Relaxed surfaces of MoGa2 (Cmcm)

Miller indices refer to the conventional cell with roughly a = 3.6 Å, b = 13.8 Å, c = 3.7 Å. A slab's termination, or an adsorbate's site, needn't be the most stable one. Unless it was free, the lattice is the bulk crystal's, which may come from another functional.

A (131) slab (16 Ga and 8 Mo atoms), relaxed in RPBE:
24
Lattice="5.2234 0 0 -1.324 7.9717 0 0 0 21.6324" pbc="T T F"
Ga 3.335 3.377 7.019
Ga 4.61 0.994 7.163
Ga 1.929 5.921 7.328
Ga -0.579 5.958 7.301
Mo 2.027 0.859 7.698
Mo 0.766 3.311 7.706
Mo 3.278 7.171 9.363
Mo 3.169 2.147 9.617
Ga -0.644 4.621 9.631
Ga 1.984 4.679 9.69
Ga 0.517 1.71 9.779
Ga 0.648 7.369 9.842
Ga 3.252 0.602 11.79
Ga 1.916 3.293 11.942
Ga 3.383 6.261 11.854
Ga 4.543 3.35 12.002
Mo 0.73 5.825 12.016
Mo 0.621 0.8 12.269
Mo 3.133 4.66 13.927
Mo 1.872 7.113 13.934
Ga 4.478 2.013 14.332
Ga 1.971 2.051 14.304
Ga -0.71 6.978 14.469
Ga 0.565 4.594 14.613

A (131) slab with OH added as an adsorbate (32 Ga, 1 H, 16 Mo and 1 O atoms), relaxed in RPBE with the first 24 atoms held:
50
Lattice="3.8994 7.9717 0 -6.5473 7.9717 0 0 0 21.6324" pbc="T T F"
Ga -1.888 3.377 5.769
Ga -3.212 11.349 5.769
Ga -0.614 0.994 5.913
Ga -1.938 8.966 5.913
Ga -3.295 5.921 6.078
Ga 1.929 5.921 6.078
Ga -0.579 5.958 6.051
Ga -1.903 13.93 6.051
Mo -4.52 8.83 6.448
Mo 0.703 8.83 6.448
Mo 0.766 3.311 6.456
Mo -0.558 11.283 6.456
Mo -1.945 7.171 8.113
Mo 3.278 7.171 8.113
Ga -0.644 4.621 8.381
Ga -3.24 4.679 8.44
Ga 1.984 4.679 8.44
Mo -3.378 10.119 8.367
Mo 1.845 10.119 8.367
Ga -1.968 12.593 8.381
Ga 0.517 1.71 8.529
Ga -0.807 9.682 8.529
Ga -4.576 7.369 8.592
Ga 0.648 7.369 8.592
Ga -3.263 8.592 10.527
Ga -1.832 6.25 10.571
Ga 1.935 8.529 10.564
Ga 0.625 11.296 10.635
Ga -3.147 14.232 10.555
Ga -1.988 11.368 10.725
Ga -0.645 3.265 10.816
Mo -4.459 5.836 10.791
Ga -4.61 11.218 10.802
Mo 0.748 5.828 10.85
Mo -5.905 8.724 10.896
Mo -0.68 8.787 11.107
Mo -2.026 4.656 12.643
Mo -3.355 7.194 12.685
Mo -3.379 12.792 12.659
Mo 2.009 7.136 12.806
Ga -2.13 10.095 13.03
Ga 0.702 10.159 12.956
Ga -0.765 6.934 13.141
Ga -0.675 1.848 13.23
Ga 0.624 4.349 13.303
Ga -4.629 9.676 13.271
Ga -1.956 15.031 13.318
Ga -0.693 12.631 13.371
O 0.747 7.39 14.496
H 0.899 6.685 15.15

A (131) slab with OH added as an adsorbate (32 Ga, 1 H, 16 Mo and 1 O atoms), relaxed in RPBE with the first 24 atoms held:
50
Lattice="3.8994 7.9717 0 -6.5473 7.9717 0 0 0 21.6324" pbc="T T F"
Ga -1.888 3.377 5.769
Ga -3.212 11.349 5.769
Ga -0.614 0.994 5.913
Ga -1.938 8.966 5.913
Ga -3.295 5.921 6.078
Ga 1.929 5.921 6.078
Ga -0.579 5.958 6.051
Ga -1.903 13.93 6.051
Mo -4.52 8.83 6.448
Mo 0.703 8.83 6.448
Mo 0.766 3.311 6.456
Mo -0.558 11.283 6.456
Mo -1.945 7.171 8.113
Mo 3.278 7.171 8.113
Ga -0.644 4.621 8.381
Ga -3.24 4.679 8.44
Ga 1.984 4.679 8.44
Mo -3.378 10.119 8.367
Mo 1.845 10.119 8.367
Ga -1.968 12.593 8.381
Ga 0.517 1.71 8.529
Ga -0.807 9.682 8.529
Ga -4.576 7.369 8.592
Ga 0.648 7.369 8.592
Ga -3.279 8.572 10.528
Ga 1.95 8.577 10.533
Ga -1.842 6.264 10.583
Ga -3.165 14.258 10.582
Ga -4.586 11.288 10.684
Ga 0.609 11.268 10.717
Ga -0.652 3.357 10.807
Mo -4.506 5.821 10.754
Mo 0.734 5.828 10.758
Ga -1.95 11.278 10.937
Mo -5.9 8.804 10.994
Mo -0.677 8.777 10.989
Mo -2.12 4.725 12.681
Mo -3.327 7.111 12.678
Mo 1.897 7.139 12.693
Mo -3.421 12.735 12.661
Ga -0.718 1.945 13.132
Ga 0.668 9.975 13.134
Ga -4.538 10.124 13.072
Ga -0.674 6.968 13.193
Ga -2.079 9.574 13.235
Ga -2.013 15.039 13.204
Ga 0.554 4.614 13.377
Ga -0.805 12.68 13.354
O -0.667 9.731 14.695
H -0.771 10.532 15.241

A (131) slab with OH added as an adsorbate (32 Ga, 1 H, 16 Mo and 1 O atoms), relaxed in RPBE with the first 24 atoms held:
50
Lattice="3.8994 7.9717 0 -6.5473 7.9717 0 0 0 21.6324" pbc="T T F"
Ga -1.888 3.377 5.769
Ga -3.212 11.349 5.769
Ga -0.614 0.994 5.913
Ga -1.938 8.966 5.913
Ga -3.295 5.921 6.078
Ga 1.929 5.921 6.078
Ga -0.579 5.958 6.051
Ga -1.903 13.93 6.051
Mo -4.52 8.83 6.448
Mo 0.703 8.83 6.448
Mo 0.766 3.311 6.456
Mo -0.558 11.283 6.456
Mo -1.945 7.171 8.113
Mo 3.278 7.171 8.113
Ga -0.644 4.621 8.381
Ga -3.24 4.679 8.44
Ga 1.984 4.679 8.44
Mo -3.378 10.119 8.367
Mo 1.845 10.119 8.367
Ga -1.968 12.593 8.381
Ga 0.517 1.71 8.529
Ga -0.807 9.682 8.529
Ga -4.576 7.369 8.592
Ga 0.648 7.369 8.592
Ga 1.918 8.601 10.541
Ga -1.866 6.264 10.571
Ga -3.331 8.575 10.605
Ga -3.183 14.227 10.61
Ga -0.705 3.373 10.726
Mo -4.525 5.778 10.728
Ga -4.649 11.288 10.662
Ga -2.032 11.313 10.665
Mo 0.736 5.867 10.799
Ga 0.559 11.238 10.773
Mo -0.744 8.759 11.009
Mo -5.935 8.803 11.068
Mo -2.095 4.74 12.67
Mo -3.28 7.038 12.737
Mo 1.846 7.186 12.692
Mo -3.36 12.545 12.651
Ga -0.755 2.136 13.068
Ga 0.671 9.763 13.136
Ga -4.631 10.188 13.071
Ga -1.919 10.281 13.075
Ga -2.063 14.888 13.066
Ga -0.682 7.013 13.247
Ga 0.618 4.715 13.405
Ga -0.703 12.658 13.438
O -3.409 8.796 14.172
H -3.444 8.701 15.138

A (131) slab (32 Ga and 16 Mo atoms), relaxed in RPBE with the first 24 atoms held:
48
Lattice="3.8994 7.9717 0 -6.5473 7.9717 0 0 0 21.6324" pbc="T T F"
Ga -1.888 3.377 5.769
Ga -3.212 11.349 5.769
Ga -0.614 0.994 5.913
Ga -1.938 8.966 5.913
Ga -3.295 5.921 6.078
Ga 1.929 5.921 6.078
Ga -0.579 5.958 6.051
Ga -1.903 13.93 6.051
Mo -4.52 8.83 6.448
Mo 0.703 8.83 6.448
Mo 0.766 3.311 6.456
Mo -0.558 11.283 6.456
Mo -1.945 7.171 8.113
Mo 3.278 7.171 8.113
Ga -0.644 4.621 8.381
Ga -3.24 4.679 8.44
Ga 1.984 4.679 8.44
Mo -3.378 10.119 8.367
Mo 1.845 10.119 8.367
Ga -1.968 12.593 8.381
Ga 0.517 1.71 8.529
Ga -0.807 9.682 8.529
Ga -4.576 7.369 8.592
Ga 0.648 7.369 8.592
Ga -3.296 8.575 10.542
Ga 1.927 8.577 10.543
Ga -1.843 6.264 10.601
Ga -3.168 14.238 10.602
Ga -4.63 11.266 10.689
Ga 0.594 11.267 10.69
Ga -0.678 3.354 10.763
Mo -4.497 5.828 10.761
Mo 0.726 5.826 10.762
Ga -2.001 11.326 10.761
Mo -5.925 8.775 11.018
Mo -0.701 8.776 11.018
Mo -2.1 4.673 12.678
Mo -3.35 7.109 12.688
Mo 1.873 7.11 12.687
Mo -3.424 12.643 12.678
Ga -0.752 1.984 13.089
Ga -2.087 9.964 13.089
Ga -4.597 10.05 13.061
Ga 0.636 10.051 13.065
Ga -0.71 6.987 13.222
Ga -2.034 14.961 13.227
Ga 0.549 4.6 13.365
Ga -0.774 12.574 13.365
